Relaxed crystal structures

NaNbO3 (R3m), relaxed in r2SCAN:
{"group": "R3m", "cell": {"a": 5.586, "c": 6.913}, "sites": [["Na", "3a", 0, 0, 0], ["Nb", "3a", 0, 0, 0.4808], ["O", "9b", 0.1644, 0.8356, 0.283]]}

PbZrO3 (R3m), relaxed in PBEsol:
{"group": "R3m", "cell": {"a": 5.869, "c": 7.301}, "sites": [["Pb", "3a", 0, 0, 0], ["Zr", "3a", 0, 0, 0.4485], ["O", "9b", 0.1579, 0.8421, 0.2473]]}
